Relaxed structures from a DFT study of Ru(CH2CHCH) adsorbed on Ru(0001)

They can include metastable forms and reference structures, such as a clean host or a free molecule. Learned potentials proposed many of the starting structures, and made any amorphous part.

A slab (C3H4Ru65), relaxed in rev-vdW-DF2 with the first 32 atoms held:
72
Lattice="10.8425 0 0 -5.4212 9.3898 0 0 0 25" pbc="T T F"
Ru 0 1.565 6
Ru 2.711 1.565 6
Ru 5.421 1.565 6
Ru 8.132 1.565 6
Ru -1.355 3.912 6
Ru 1.355 3.912 6
Ru 4.066 3.912 6
Ru 6.777 3.912 6
Ru -2.711 6.26 6
Ru 0 6.26 6
Ru 2.711 6.26 6
Ru 5.421 6.26 6
Ru -4.066 8.607 6
Ru -1.355 8.607 6
Ru 1.355 8.607 6
Ru 4.066 8.607 6
Ru 1.355 0.783 8.138
Ru 4.066 0.783 8.138
Ru 6.777 0.783 8.138
Ru 9.487 0.783 8.138
Ru 0 3.13 8.138
Ru 2.711 3.13 8.138
Ru 5.421 3.13 8.138
Ru 8.132 3.13 8.138
Ru -1.355 5.477 8.138
Ru 1.355 5.477 8.138
Ru 4.066 5.477 8.138
Ru 6.777 5.477 8.138
Ru -2.711 7.825 8.138
Ru 0 7.825 8.138
Ru 2.711 7.825 8.138
Ru 5.421 7.825 8.138
Ru 2.698 6.259 10.242
Ru 5.416 1.545 10.265
Ru 0.007 1.558 10.256
Ru 2.705 1.572 10.251
Ru 8.135 1.558 10.268
Ru -1.345 3.913 10.273
Ru 1.385 3.898 10.298
Ru 4.078 3.914 10.264
Ru 6.779 3.908 10.27
Ru -2.706 6.247 10.274
Ru 0.001 6.257 10.279
Ru 5.423 6.253 10.27
Ru -4.054 8.608 10.261
Ru -1.35 8.588 10.279
Ru 1.364 8.604 10.262
Ru 4.071 8.606 10.261
Ru 6.779 0.782 12.33
Ru 9.51 0.782 12.324
Ru 8.145 3.114 12.329
Ru -0.003 3.151 12.324
Ru -1.355 5.461 12.329
Ru 1.335 5.495 12.332
Ru -2.721 7.768 12.324
Ru 0.016 7.822 12.328
Ru 2.722 7.814 12.328
Ru 5.428 7.843 12.332
Ru 1.304 0.745 12.396
Ru 4.092 0.748 12.364
Ru 5.57 3.052 12.389
Ru 6.768 5.481 12.373
Ru 4.047 5.63 12.366
Ru 2.7 3.135 12.493
C 2.568 1.412 13.817
H 3.532 0.81 14.168
Ru 4.585 4.188 14.161
C 2.355 2.542 14.669
H 1.322 2.841 14.883
C 3.417 3.12 15.489
H 4.172 2.397 15.858
H 3.07 3.804 16.28

A slab (C3H4Ru65), relaxed in rev-vdW-DF2 with the first 32 atoms held:
72
Lattice="10.8425 0 0 -5.4212 9.3898 0 0 0 25" pbc="T T F"
Ru 0 1.565 6
Ru 2.711 1.565 6
Ru 5.421 1.565 6
Ru 8.132 1.565 6
Ru -1.355 3.912 6
Ru 1.355 3.912 6
Ru 4.066 3.912 6
Ru 6.777 3.912 6
Ru -2.711 6.26 6
Ru 0 6.26 6
Ru 2.711 6.26 6
Ru 5.421 6.26 6
Ru -4.066 8.607 6
Ru -1.355 8.607 6
Ru 1.355 8.607 6
Ru 4.066 8.607 6
Ru 1.355 0.783 8.138
Ru 4.066 0.783 8.138
Ru 6.777 0.783 8.138
Ru 9.487 0.783 8.138
Ru 0 3.13 8.138
Ru 2.711 3.13 8.138
Ru 5.421 3.13 8.138
Ru 8.132 3.13 8.138
Ru -1.355 5.477 8.138
Ru 1.355 5.477 8.138
Ru 4.066 5.477 8.138
Ru 6.777 5.477 8.138
Ru -2.711 7.825 8.138
Ru 0 7.825 8.138
Ru 2.711 7.825 8.138
Ru 5.421 7.825 8.138
Ru 0.013 1.561 10.276
Ru 2.707 1.565 10.253
Ru 5.43 1.556 10.268
Ru 8.129 1.556 10.268
Ru -1.349 3.911 10.285
Ru 1.361 3.905 10.27
Ru 4.071 3.918 10.258
Ru 6.792 3.914 10.268
Ru -2.705 6.246 10.272
Ru 0.007 6.253 10.279
Ru 2.719 6.255 10.274
Ru 5.424 6.258 10.264
Ru -4.058 8.606 10.254
Ru -1.344 8.6 10.251
Ru 1.367 8.605 10.256
Ru 4.069 8.607 10.263
Ru 4.096 0.702 12.343
Ru 9.506 0.767 12.331
Ru 8.17 3.137 12.322
Ru 5.449 3.175 12.345
Ru -1.342 5.482 12.33
Ru 1.367 5.46 12.338
Ru 4.056 5.488 12.333
Ru 6.778 5.503 12.323
Ru -2.721 7.781 12.316
Ru -0.002 7.806 12.317
Ru 2.722 7.825 12.326
Ru 5.432 7.84 12.332
Ru 1.251 0.713 12.419
Ru 6.745 0.822 12.444
Ru 0.008 3.125 12.354
Ru 2.726 3.263 12.413
Ru 2.645 1.663 14.157
C 6.362 2.124 14.219
H 5.607 2.995 14.271
C 4.366 0.541 14.412
C 5.773 0.86 14.579
H 7.275 2.425 14.749
H -1.347 8.993 14.921
H 6.374 0.185 15.201

A slab (C3H4Ru65), relaxed in rev-vdW-DF2 with the first 32 atoms held:
72
Lattice="10.8425 0 0 -5.4212 9.3898 0 0 0 25" pbc="T T F"
Ru 0 1.565 6
Ru 2.711 1.565 6
Ru 5.421 1.565 6
Ru 8.132 1.565 6
Ru -1.355 3.912 6
Ru 1.355 3.912 6
Ru 4.066 3.912 6
Ru 6.777 3.912 6
Ru -2.711 6.26 6
Ru 0 6.26 6
Ru 2.711 6.26 6
Ru 5.421 6.26 6
Ru -4.066 8.607 6
Ru -1.355 8.607 6
Ru 1.355 8.607 6
Ru 4.066 8.607 6
Ru 1.355 0.783 8.138
Ru 4.066 0.783 8.138
Ru 6.777 0.783 8.138
Ru 9.487 0.783 8.138
Ru 0 3.13 8.138
Ru 2.711 3.13 8.138
Ru 5.421 3.13 8.138
Ru 8.132 3.13 8.138
Ru -1.355 5.477 8.138
Ru 1.355 5.477 8.138
Ru 4.066 5.477 8.138
Ru 6.777 5.477 8.138
Ru -2.711 7.825 8.138
Ru 0 7.825 8.138
Ru 2.711 7.825 8.138
Ru 5.421 7.825 8.138
Ru 2.72 1.552 10.249
Ru 0.004 1.565 10.252
Ru 5.43 1.573 10.264
Ru 8.139 1.559 10.265
Ru -1.352 3.911 10.278
Ru 1.366 3.907 10.267
Ru 4.054 3.91 10.255
Ru 6.785 3.911 10.273
Ru -2.704 6.254 10.27
Ru 0.012 6.255 10.273
Ru 2.719 6.26 10.274
Ru 5.427 6.251 10.273
Ru -4.057 8.61 10.269
Ru -1.351 8.601 10.266
Ru 1.363 8.61 10.275
Ru 4.071 8.608 10.264
Ru 6.776 0.758 12.33
Ru 9.513 0.783 12.335
Ru -0.016 3.135 12.324
Ru 8.159 3.127 12.323
Ru -1.343 5.484 12.326
Ru 1.355 5.478 12.325
Ru 4.074 5.499 12.342
Ru 6.814 5.51 12.318
Ru 0.003 7.83 12.332
Ru 2.719 7.825 12.328
Ru 5.426 7.833 12.332
Ru 1.235 0.723 12.392
Ru 4.187 0.707 12.397
Ru 2.703 3.198 12.403
Ru 5.479 3.167 12.413
Ru -2.714 7.813 12.353
Ru 2.768 1.266 14.166
C 3.106 3.226 14.459
C 4.442 3.801 14.453
C 5.681 3.102 14.594
H 4.486 4.9 14.632
H 5.651 2.067 14.946
H 6.547 3.677 14.935
H 2.353 3.772 15.052

A slab (C3H4Ru65), relaxed in rev-vdW-DF2 with the first 32 atoms held:
72
Lattice="10.8425 0 0 -5.4212 9.3898 0 0 0 25" pbc="T T F"
Ru 0 1.565 6
Ru 2.711 1.565 6
Ru 5.421 1.565 6
Ru 8.132 1.565 6
Ru -1.355 3.912 6
Ru 1.355 3.912 6
Ru 4.066 3.912 6
Ru 6.777 3.912 6
Ru -2.711 6.26 6
Ru 0 6.26 6
Ru 2.711 6.26 6
Ru 5.421 6.26 6
Ru -4.066 8.607 6
Ru -1.355 8.607 6
Ru 1.355 8.607 6
Ru 4.066 8.607 6
Ru 1.355 0.783 8.138
Ru 4.066 0.783 8.138
Ru 6.777 0.783 8.138
Ru 9.487 0.783 8.138
Ru 0 3.13 8.138
Ru 2.711 3.13 8.138
Ru 5.421 3.13 8.138
Ru 8.132 3.13 8.138
Ru -1.355 5.477 8.138
Ru 1.355 5.477 8.138
Ru 4.066 5.477 8.138
Ru 6.777 5.477 8.138
Ru -2.711 7.825 8.138
Ru 0 7.825 8.138
Ru 2.711 7.825 8.138
Ru 5.421 7.825 8.138
Ru 0.009 6.248 10.243
Ru -0.001 1.557 10.259
Ru 2.716 1.565 10.267
Ru 5.423 1.566 10.264
Ru 8.141 1.563 10.271
Ru -1.352 3.911 10.28
Ru 1.359 3.923 10.258
Ru 4.069 3.914 10.266
Ru 6.776 3.923 10.257
Ru -2.69 6.257 10.277
Ru 2.719 6.265 10.269
Ru 5.429 6.261 10.276
Ru -4.058 8.603 10.272
Ru -1.348 8.612 10.277
Ru 1.362 8.605 10.27
Ru 4.078 8.605 10.277
Ru 1.359 0.791 12.329
Ru 4.063 0.789 12.327
Ru 6.773 0.786 12.325
Ru 9.474 0.778 12.349
Ru 2.703 3.147 12.335
Ru 5.425 3.134 12.331
Ru 4.056 5.469 12.333
Ru 6.781 5.483 12.334
Ru -2.719 7.822 12.331
Ru 5.435 7.827 12.332
Ru 2.754 7.853 12.324
Ru 7.992 3.048 12.376
Ru 0.098 3.062 12.398
Ru -1.383 5.543 12.435
Ru 1.428 5.48 12.421
Ru -0.013 7.851 12.367
C 0.13 6.235 13.819
H 0.211 7.394 14.137
Ru -1.215 3.695 14.17
C -0.445 5.57 15.007
H 1.102 4.101 15.492
H -1.237 6.146 15.507
C 0.096 4.464 15.721
H -0.256 4.291 16.742

A slab (C3H4Ru65), relaxed in rev-vdW-DF2 with the first 32 atoms held:
72
Lattice="10.8425 0 0 -5.4212 9.3898 0 0 0 25" pbc="T T F"
Ru 0 1.565 6
Ru 2.711 1.565 6
Ru 5.421 1.565 6
Ru 8.132 1.565 6
Ru -1.355 3.912 6
Ru 1.355 3.912 6
Ru 4.066 3.912 6
Ru 6.777 3.912 6
Ru -2.711 6.26 6
Ru 0 6.26 6
Ru 2.711 6.26 6
Ru 5.421 6.26 6
Ru -4.066 8.607 6
Ru -1.355 8.607 6
Ru 1.355 8.607 6
Ru 4.066 8.607 6
Ru 1.355 0.783 8.138
Ru 4.066 0.783 8.138
Ru 6.777 0.783 8.138
Ru 9.487 0.783 8.138
Ru 0 3.13 8.138
Ru 2.711 3.13 8.138
Ru 5.421 3.13 8.138
Ru 8.132 3.13 8.138
Ru -1.355 5.477 8.138
Ru 1.355 5.477 8.138
Ru 4.066 5.477 8.138
Ru 6.777 5.477 8.138
Ru -2.711 7.825 8.138
Ru 0 7.825 8.138
Ru 2.711 7.825 8.138
Ru 5.421 7.825 8.138
Ru 5.421 1.542 10.249
Ru 2.696 6.267 10.237
Ru -1.346 8.597 10.242
Ru 0.01 1.562 10.273
Ru 2.724 1.566 10.281
Ru 8.145 1.563 10.273
Ru -1.345 3.915 10.27
Ru 1.371 3.907 10.276
Ru 4.083 3.918 10.275
Ru 6.774 3.889 10.268
Ru -2.717 6.255 10.287
Ru -0.012 6.261 10.28
Ru 5.413 6.26 10.253
Ru -4.043 8.611 10.271
Ru 1.369 8.602 10.266
Ru 4.06 8.606 10.269
Ru 1.38 0.846 12.335
Ru 4.057 0.753 12.33
Ru 6.775 0.789 12.332
Ru 9.489 0.787 12.323
Ru 0.028 3.132 12.337
Ru 8.171 3.114 12.335
Ru -1.33 5.449 12.333
Ru 1.34 5.482 12.327
Ru -0.005 7.824 12.325
Ru 2.699 7.811 12.333
Ru 5.549 2.999 12.359
Ru 2.677 3.1 12.388
Ru 4.008 5.624 12.36
Ru -2.733 7.801 12.421
Ru 5.42 7.866 12.368
Ru 6.762 5.46 12.462
C -3.964 7.108 13.896
Ru 4.63 4.281 14.106
H 5.926 7.757 14.186
C 6.908 5.944 14.724
H -2.959 5.508 14.962
C 5.749 5.439 15.465
H 5.011 6.209 15.752
H 6.005 4.772 16.304
